Relaxed structures: I-42d CuGaS2(110) on C2/m As2Te3(001)

3 cells of CuGaS2(110) on 4 of As2Te3(001), with [1-10] along [1-10]; the film is strained by +2.0% and −1.8% in the plane and +0.3% along its normal. The learned potential PET-MAD placed the film on the substrate, for up to three pairs of terminations. DFT then relaxed up to 6 Å on each side of the interface, with the rest of the substrate held and the rest of the film rigid, and the same atoms of each slab alone.

The interface (48 As, 36 Cu, 36 Ga, 72 S and 72 Te atoms), relaxed in r2SCAN+rVV10:
264
Lattice="2.0108 7.3267 0 -14.0758 7.3267 0 0 0 64.8" pbc="T T F"
As -10.04 6.978 6.561
As -6.018 6.978 6.561
As -1.996 6.978 6.561
As -12.05 14.304 6.561
Te -4.019 2.103 7.408
Te 0.003 2.103 7.408
Te -10.051 9.429 7.408
Te -6.029 9.429 7.408
Te -8.029 5.908 7.998
Te -4.008 5.908 7.998
Te 0.014 5.908 7.998
Te -10.04 13.234 7.998
As -2.014 1.299 9.377
As -12.068 8.626 9.377
As -8.047 8.626 9.377
As -4.025 8.626 9.377
Te -6.032 3.805 10.473
Te -2.01 3.805 10.473
Te -12.064 11.132 10.473
Te -8.043 11.132 10.473
Te -0.002 0.297 11.129
Te -10.056 7.623 11.129
Te -6.034 7.623 11.129
Te -2.012 7.623 11.129
As -4.022 2.824 12.226
As 0 2.824 12.226
As -10.054 10.151 12.226
As -6.032 10.151 12.226
Te -8.043 5.442 13.685
Te -4.022 5.442 13.685
Te 0 5.442 13.685
Te -10.054 12.769 13.685
Te -2.011 1.92 14.157
Te -12.065 9.246 14.157
Te -8.043 9.246 14.157
Te -4.022 9.246 14.157
As -6.032 4.353 15.183
As -2.011 4.353 15.183
As -12.065 11.68 15.183
As -8.043 11.68 15.183
As 0 0.545 16.437
As -10.054 7.871 16.437
As -6.032 7.871 16.437
As -2.011 7.871 16.437
Te -4.022 2.978 17.463
Te 0 2.978 17.463
Te -10.054 10.305 17.463
Te -6.033 10.305 17.463
Te -12.065 6.782 17.935
Te -8.043 6.782 17.935
Te -4.022 6.782 17.935
Te 0 6.782 17.935
As -2.011 2.074 19.395
As -12.065 9.4 19.395
As -8.043 9.4 19.395
As -4.022 9.4 19.395
Te -6.032 4.606 20.48
Te -2.011 4.606 20.48
Te -12.065 11.932 20.48
Te -8.043 11.932 20.48
Te 0 1.101 21.13
Te -10.054 8.428 21.13
Te -6.032 8.428 21.13
Te -2.011 8.428 21.13
As -4.022 3.634 22.215
As 0 3.634 22.215
As -10.054 10.96 22.215
As -6.032 10.96 22.215
Te -8.043 6.252 23.675
Te -4.022 6.252 23.675
Te 0 6.252 23.675
Te -10.054 13.579 23.675
Te -2.011 2.729 24.146
Te -12.065 10.056 24.146
Te -8.043 10.056 24.146
Te -4.022 10.056 24.146
As -6.032 5.162 25.173
As -2.011 5.162 25.173
As -12.065 12.489 25.173
As -8.043 12.489 25.173
As 0 1.355 26.427
As -10.054 8.681 26.427
As -6.032 8.681 26.427
As -2.011 8.681 26.427
Te -4.022 3.788 27.453
Te 0 3.788 27.453
Te -10.054 11.114 27.453
Te -6.032 11.114 27.453
Te -12.065 7.592 27.925
Te -8.043 7.592 27.925
Te -4.022 7.591 27.925
Te 0 7.591 27.925
As -2.011 2.883 29.384
As -12.065 10.21 29.384
As -8.043 10.21 29.384
As -4.022 10.21 29.384
Te -10.181 5.405 30.416
Te -5.947 5.444 30.4
Te -1.939 5.362 30.567
Te -12.172 12.663 30.68
Te 0.002 1.79 31.049
Te -10.07 9.155 31.047
Te -2.028 9.269 31.109
Te -5.952 9.281 31.16
As -8.087 4.53 32.192
As -4.113 4.516 32.174
As 0.073 4.28 32.35
As -10.037 11.573 32.33
Te -7.983 7.421 33.012
Te -0.267 6.911 33.643
Te -3.853 7.159 33.623
Te -12.172 6.837 33.914
Te -11.925 10.477 34.124
Te -7.904 10.886 34.133
Te -6.193 3.912 34.2
Te -2.302 3.312 34.561
As -6.18 6.505 34.715
As -9.832 6.105 34.946
As -2.031 5.893 35.275
As -11.833 12.742 35.401
S -4.069 8.709 36.985
Ga -1.679 2.622 37.12
S 0.06 4.041 37.197
S 0.858 7.7 37.176
S -9.322 9.982 37.194
Ga -10.253 12.095 37.237
S -5.065 5.04 37.321
S -10.456 6.224 37.279
Cu -0.79 6.085 37.408
Ga -5.657 7.226 37.35
Cu -10.764 8.354 37.678
Cu -4.575 10.727 37.673
S -3.115 2.698 39.007
Cu -8.997 6.101 39.03
S -7.233 7.573 39.001
Cu -2.98 8.655 38.984
Ga -8.008 9.745 39.038
Ga -0.001 0.026 39.094
S -6.247 11.252 39.074
Ga -3.851 4.832 39.2
S -2.216 6.452 39.156
S -12.337 8.884 39.167
Cu -13.034 11.078 39.179
S -11.279 12.531 39.239
Cu -5.971 7.346 40.938
Cu -1.962 2.452 40.961
Ga -6.971 3.662 40.972
S -0.234 3.956 41.036
S -5.229 5.171 41.01
Ga -0.924 6.133 40.996
S -10.223 6.395 40.968
S 0.802 7.627 41.021
Ga -10.991 8.557 40.987
S -4.203 8.836 40.96
S -9.226 10.035 40.976
Cu -9.927 12.213 41.035
S -3.217 2.729 42.868
Cu -3.94 4.906 42.865
Ga -8.983 6.107 42.878
S -2.198 6.394 42.871
Cu -13.994 7.348 42.865
S -7.239 7.613 42.868
Ga -2.95 8.55 42.878
S -12.252 8.836 42.871
Cu -7.962 9.79 42.865
Ga -13.004 10.992 42.878
S -6.22 11.278 42.871
S -11.261 12.498 42.868
Ga -1.944 2.444 44.744
S -5.213 5.173 44.749
Ga -5.966 7.329 44.744
S 0.82 7.615 44.749
S -9.235 10.057 44.749
Ga -9.987 12.213 44.744
Cu -6.956 3.688 44.753
S -0.202 3.951 44.754
Cu -0.923 6.13 44.753
S -10.256 6.393 44.754
Cu -10.978 8.573 44.753
S -4.223 8.835 44.754
S -3.203 2.73 46.634
Ga -3.955 4.886 46.641
Cu -8.967 6.127 46.628
S -2.212 6.392 46.631
Ga -14.01 7.329 46.641
S -7.225 7.615 46.634
Cu -2.935 8.569 46.628
S -12.266 8.834 46.631
Ga -7.977 9.771 46.641
Cu -12.989 11.011 46.628
S -6.234 11.277 46.631
S -11.247 12.499 46.634
Cu -1.929 2.467 48.516
Ga -6.971 3.666 48.507
S -0.186 3.952 48.512
S -5.229 5.172 48.516
Ga -0.939 6.108 48.507
S -10.24 6.394 48.512
Cu -5.95 7.351 48.516
S 0.804 7.614 48.516
Ga -10.993 8.55 48.507
S -4.208 8.836 48.512
S -9.251 10.057 48.516
Cu -9.972 12.236 48.516
S -3.217 2.729 50.393
Cu -3.94 4.906 50.39
Ga -8.983 6.107 50.404
S -2.198 6.394 50.397
Cu -13.994 7.348 50.39
S -7.239 7.613 50.393
Ga -2.95 8.55 50.404
S -12.252 8.836 50.397
Cu -7.962 9.79 50.39
Ga -13.004 10.992 50.404
S -6.22 11.278 50.397
S -11.261 12.498 50.393
Ga -1.944 2.444 52.27
Cu -6.956 3.688 52.279
S -0.202 3.951 52.279
S -5.213 5.173 52.275
Cu -0.923 6.13 52.279
S -10.256 6.393 52.279
Ga -5.966 7.329 52.27
S 0.82 7.615 52.275
Cu -10.978 8.573 52.279
S -4.223 8.835 52.279
S -9.235 10.057 52.275
Ga -9.987 12.213 52.27
S -2.194 6.388 54.149
S -12.248 8.83 54.149
S -6.215 11.272 54.149
S -3.21 2.745 54.169
Ga -3.956 4.909 54.163
Cu -8.957 6.119 54.162
Ga -14.01 7.351 54.163
S -7.232 7.63 54.169
Cu -2.925 8.561 54.162
Ga -7.978 9.793 54.163
Cu -12.979 11.003 54.162
S -11.254 12.514 54.169
Ga -6.93 3.621 56.028
S -0.234 3.889 56.034
S -5.262 5.21 56.01
Ga -0.897 6.063 56.028
S -10.288 6.332 56.034
S 0.77 7.652 56.01
Ga -10.951 8.505 56.028
S -4.256 8.774 56.034
S -9.284 10.095 56.01
Cu -2.17 2.469 56.218
Cu -6.192 7.353 56.218
Cu -10.213 12.238 56.218
Cu -3.574 4.754 57.397
Ga -8.517 6.133 57.419
Cu -13.628 7.197 57.397
Ga -2.484 8.576 57.419
Cu -7.596 9.639 57.397
Ga -12.539 11.018 57.419
S -2.115 6.407 57.912
S -12.169 8.849 57.912
S -6.137 11.292 57.912
S -3.168 2.75 58.244
S -7.19 7.635 58.244
S -11.212 12.519 58.244

The strained slab of I-42d CuGaS2(110) alone (36 Cu, 36 Ga and 72 S atoms), relaxed in r2SCAN+rVV10:
144
Lattice="2.0108 7.3267 0 -14.0758 7.3267 0 0 0 34.56" pbc="T T F"
S -0.146 3.972 6.62
S -10.2 6.414 6.62
S -4.168 8.856 6.62
S -5.143 5.177 6.924
S 0.89 7.619 6.924
S -9.164 10.061 6.924
Ga -1.493 2.466 7.415
Cu -6.605 3.526 7.437
Cu -0.573 5.969 7.437
Ga -5.515 7.35 7.415
Cu -10.627 8.411 7.437
Ga -9.537 12.235 7.414
Cu 0.885 3.687 8.629
Cu -9.169 6.129 8.629
Cu -3.136 8.572 8.629
S -3.25 2.669 8.819
Ga -3.921 4.846 8.812
S -2.243 6.429 8.847
Ga -13.976 7.288 8.812
S -7.271 7.553 8.819
S -12.297 8.871 8.847
Ga -7.943 9.73 8.812
S -6.264 11.313 8.847
S -11.293 12.438 8.819
Cu -1.925 2.451 10.69
Ga -6.961 3.688 10.697
S -0.188 3.965 10.682
S -5.204 5.169 10.701
Ga -0.928 6.13 10.697
S -10.243 6.407 10.682
Cu -5.946 7.336 10.69
S 0.828 7.611 10.701
Ga -10.982 8.572 10.697
S -4.21 8.849 10.682
S -9.226 10.053 10.701
Cu -9.968 12.22 10.69
S -3.212 2.731 12.574
Cu -3.935 4.907 12.571
Ga -8.978 6.109 12.584
S -2.193 6.395 12.577
Cu -13.989 7.35 12.571
S -7.234 7.615 12.574
Ga -2.945 8.551 12.584
S -12.247 8.838 12.577
Cu -7.957 9.792 12.571
Ga -12.999 10.994 12.584
S -6.215 11.28 12.577
S -11.256 12.499 12.574
Ga -1.939 2.446 14.45
Cu -6.951 3.69 14.46
S -0.197 3.953 14.46
S -5.208 5.175 14.456
Cu -0.919 6.132 14.46
S -10.251 6.395 14.46
Ga -5.961 7.331 14.45
S 0.824 7.617 14.456
Cu -10.973 8.574 14.46
S -4.218 8.837 14.46
S -9.23 10.059 14.456
Ga -9.982 12.215 14.45
S -3.198 2.732 16.34
Ga -3.951 4.888 16.347
Cu -8.962 6.129 16.334
S -2.207 6.394 16.337
Ga -14.005 7.33 16.347
S -7.22 7.617 16.34
Cu -2.93 8.571 16.334
S -12.261 8.836 16.337
Ga -7.972 9.773 16.347
Cu -12.984 11.013 16.334
S -6.229 11.278 16.337
S -11.242 12.501 16.34
Cu -1.924 2.469 18.222
Ga -6.966 3.667 18.213
S -0.181 3.953 18.218
S -5.224 5.174 18.223
Ga -0.934 6.109 18.213
S -10.235 6.396 18.218
Cu -5.946 7.353 18.222
S 0.809 7.616 18.223
Ga -10.988 8.552 18.213
S -4.203 8.838 18.218
S -9.246 10.058 18.223
Cu -9.967 12.238 18.222
S -3.212 2.731 20.1
Cu -3.935 4.907 20.097
Ga -8.978 6.109 20.11
S -2.193 6.395 20.103
Cu -13.989 7.35 20.097
S -7.234 7.615 20.1
Ga -2.945 8.551 20.11
S -12.247 8.838 20.103
Cu -7.957 9.792 20.097
Ga -12.999 10.994 20.11
S -6.215 11.28 20.103
S -11.256 12.499 20.1
Ga -1.939 2.446 21.976
Cu -6.951 3.69 21.985
S -0.197 3.953 21.985
S -5.208 5.175 21.981
Cu -0.919 6.132 21.985
S -10.251 6.395 21.985
Ga -5.961 7.331 21.976
S 0.824 7.617 21.981
Cu -10.973 8.574 21.985
S -4.218 8.837 21.985
S -9.23 10.059 21.981
Ga -9.982 12.215 21.976
S -3.205 2.747 23.876
Ga -3.951 4.91 23.87
Cu -8.952 6.12 23.868
S -2.189 6.389 23.855
Ga -14.005 7.353 23.87
S -7.227 7.631 23.876
Cu -2.92 8.563 23.868
S -12.243 8.832 23.855
Ga -7.973 9.795 23.87
Cu -12.974 11.005 23.868
S -6.21 11.274 23.855
S -11.249 12.516 23.876
Ga -6.925 3.622 25.734
S -0.229 3.891 25.74
S -5.257 5.212 25.716
Ga -0.892 6.064 25.734
S -10.283 6.333 25.74
S 0.775 7.654 25.716
Ga -10.947 8.507 25.734
S -4.251 8.775 25.74
S -9.279 10.096 25.716
Cu -2.165 2.47 25.924
Cu -6.187 7.355 25.924
Cu -10.209 12.239 25.924
Cu -3.569 4.756 27.103
Ga -8.512 6.135 27.126
Cu -13.623 7.198 27.103
Ga -2.479 8.577 27.126
Cu -7.591 9.64 27.103
Ga -12.534 11.02 27.126
S -2.11 6.409 27.618
S -12.164 8.851 27.618
S -6.132 11.293 27.618
S -3.163 2.752 27.95
S -7.185 7.636 27.95
S -11.207 12.521 27.95
